Relaxed crystal structures

I (Immm), relaxed in r2SCAN+D3:
{"group": "Immm", "cell": {"a": 2.937, "b": 3.795, "c": 7.414}, "sites": [["I", "2a", 0, 0, 0]]}

I (Cmce), relaxed in r2SCAN+D3:
{"group": "Cmce", "cell": {"a": 7.453, "b": 4.573, "c": 9.777}, "sites": [["I", "8f", 0, 0.1598, 0.1205]]}

I (I4/mmm), relaxed in r2SCAN+D3:
{"group": "I4/mmm", "cell": {"a": 3.21, "c": 7.513}, "sites": [["I", "2a", 0, 0, 0]]}

I (I4/mmm), relaxed in r2SCAN+D3:
{"group": "I4/mmm", "cell": {"a": 5.682, "c": 2.919}, "sites": [["I", "2a", 0, 0, 0]]}

I (C2/m), relaxed in r2SCAN+D3:
{"group": "C2/m", "cell": {"a": 4.815, "b": 7.384, "c": 21.108, "beta": 96.12}, "sites": [["I", "2a", 0, 0, 0], ["I", "4i", 0.6912, 0, 0.1116], ["I", "4i", 0.1356, 0, 0.2246], ["I", "4i", 0.5448, 0, 0.3317], ["I", "4i", 0.1479, 0, 0.4464]]}

I (P-1), relaxed in r2SCAN+D3:
{"group": "P-1", "cell": {"a": 4.836, "b": 7.571, "c": 17.97, "alpha": 91.92, "beta": 93.86, "gamma": 89.41}, "sites": [["I", "1a", 0, 0, 0], ["I", "2i", 0.2767, 0.3222, -0.0385], ["I", "2i", 0.4726, 0.257, 0.562], ["I", "2i", 0.9055, 0.2692, 0.6948], ["I", "2i", 0.5849, 0.2848, 0.821], ["I", "2i", 0.1051, 0.2465, 0.4317], ["I", "2i", 0.5172, 0.2297, 0.3008], ["I", "2i", 0.8263, 0.2001, 0.1769]]}

I (Ccce), relaxed in r2SCAN+D3:
{"group": "Ccce", "origin": 2, "cell": {"a": 4.472, "b": 38.108, "c": 9.687}, "sites": [["I", "8h", 0.25, 0, 0.125], ["I", "16i", 0.1676, 0.1001, 0.371], ["I", "16i", 0.6683, 0.1985, 0.3709]]}

I (C2/m), no spin, relaxed in r2SCAN+D3:
{"group": "C2/m", "cell": {"a": 4.928, "b": 7.321, "c": 39.648, "beta": 93.43}, "sites": [["I", "2a", 0, 0, 0], ["I", "4i", 0.677, 0, 0.0596], ["I", "4i", 0.0607, 0, 0.1192], ["I", "4i", 0.4392, 0, 0.1785], ["I", "4i", 0.1045, 0, 0.238], ["I", "4i", 0.7843, 0, 0.2967], ["I", "4i", 0.2011, 0, 0.3562], ["I", "4i", 0.5829, 0, 0.4125], ["I", "4i", 0.1659, 0, 0.4725]]}

I (C2/m), no spin, relaxed in r2SCAN+D3:
{"group": "C2/m", "cell": {"a": 4.929, "b": 7.302, "c": 44.586, "beta": 91.92}, "sites": [["I", "2a", 0, 0, 0], ["I", "4i", 0.6656, 0, 0.053], ["I", "4i", 0.0319, 0, 0.1061], ["I", "4i", 0.3976, 0, 0.1592], ["I", "4i", 0.0616, 0, 0.2122], ["I", "4i", 0.7261, 0, 0.265], ["I", "4i", 0.094, 0, 0.318], ["I", "4i", 0.4555, 0, 0.3711], ["I", "4i", 0.0902, 0, 0.4234], ["I", "4i", 0.7396, 0, 0.4727]]}

I (C2/m), relaxed in r2SCAN+D3:
{"group": "C2/m", "cell": {"a": 4.933, "b": 7.301, "c": 44.556, "beta": 91.93}, "sites": [["I", "2a", 0, 0, 0], ["I", "4i", 0.6656, 0, 0.053], ["I", "4i", 0.032, 0, 0.1061], ["I", "4i", 0.3981, 0, 0.1591], ["I", "4i", 0.062, 0, 0.2122], ["I", "4i", 0.7264, 0, 0.265], ["I", "4i", 0.0943, 0, 0.318], ["I", "4i", 0.4559, 0, 0.3712], ["I", "4i", 0.0906, 0, 0.4235], ["I", "4i", 0.7397, 0, 0.4727]]}
